Relaxed structures: CuSiF6

The amount of O in CuSiF6 was varied, by putting it in place of one F atom (site 1 of 3) in cells of 32 and 8 atoms. In each cell the atoms and the lattice relaxed.

O substituting for F (site 1 of 3) in CuSiF6 (P-1), 4.17% O, spin-polarized, relaxed in PBEsol:
32
Lattice="-4.7589 -2.5975 -4.2565 -0.0901 6.121 -4.3044 7.1927 -4.3318 -0.0644" pbc="T T T"
Cu -4.757 3.547 -8.482
F -1.463 0.386 -7.46
F 0.747 -0.661 -7.443
F 0.506 1.731 -7.353
F -4.237 1.723 -7.333
Si -0.058 0.46 -6.451
F 4.182 -0.795 -5.578
F 1.555 -2.746 -5.481
F -0.642 -0.775 -5.512
F 3.896 1.607 -5.455
F -3.426 0.547 -5.395
F 1.33 0.562 -5.417
F -0.891 1.61 -5.441
F -1.072 5.001 -5.429
Cu 0.024 -2.589 -4.299
Cu -2.431 1.776 -4.303
Cu 2.334 1.773 -4.328
F 5.753 -1.349 -3.26
F 3.239 -2.417 -3.195
F 1.021 -1.37 -3.21
F 0.784 1.933 -3.173
O 3.349 -5.781 -3.14
F -1.507 -2.41 -3.128
F -1.886 -0.027 -3.087
F 2.987 -0.027 -3.093
Si 2.408 -1.282 -2.181
Si -0.054 3.052 -2.165
Si -2.37 -1.293 -2.126
F 1.835 -2.551 -1.286
F 6.572 -2.545 -1.333
F 3.798 -1.203 -1.157
F 1.587 -0.156 -1.183

O substituting for F (site 1 of 3) in CuSiF6 (P-1), 16.7% O, spin-polarized, relaxed in HSE06:
8
Lattice="4.8698 0.0189 -0.0555 2.3911 4.4451 -0.0514 -0.0116 2.6111 4.3305" pbc="T T T"
Cu 0.04 0.02 0.006
F 5.709 4.684 1.085
O 0.967 1.145 1.165
F 2.865 2.573 1.166
Si 4.837 5.754 2.09
F 4.316 4.474 2.995
F 6.228 5.951 3.067
F 1.607 2.384 3.182

O substituting for F (site 1 of 3) in CuSiF6 (P-1), 16.7% O, spin-polarized, relaxed in PBEsol:
8
Lattice="4.8027 -0.0254 -0.1035 2.3189 4.2798 -0.0395 -0.0787 2.5616 4.2995" pbc="T T T"
Cu 0.093 0.032 0.047
F 5.505 4.424 1.046
O 0.883 1.176 1.143
F 2.87 2.521 1.111
Si 4.688 5.529 2.048
F 4.109 4.259 2.977
F 6.092 5.674 3.036
F 1.57 2.38 3.119

O substituting for F (site 1 of 3) in CuSiF6 (P-1), 16.7% O, spin-polarized, relaxed in r2SCAN:
8
Lattice="4.7575 -0.0129 -0.0676 2.3079 4.2653 -0.0342 -0.0391 2.537 4.3094" pbc="T T T"
Cu 0.059 0.036 0.021
F 2.879 2.491 1.14
F 5.492 4.394 1.092
O 0.887 1.182 1.152
Si 4.68 5.516 2.083
F 4.074 4.264 2.994
F 6.076 5.629 3.075
F 1.599 2.382 3.152
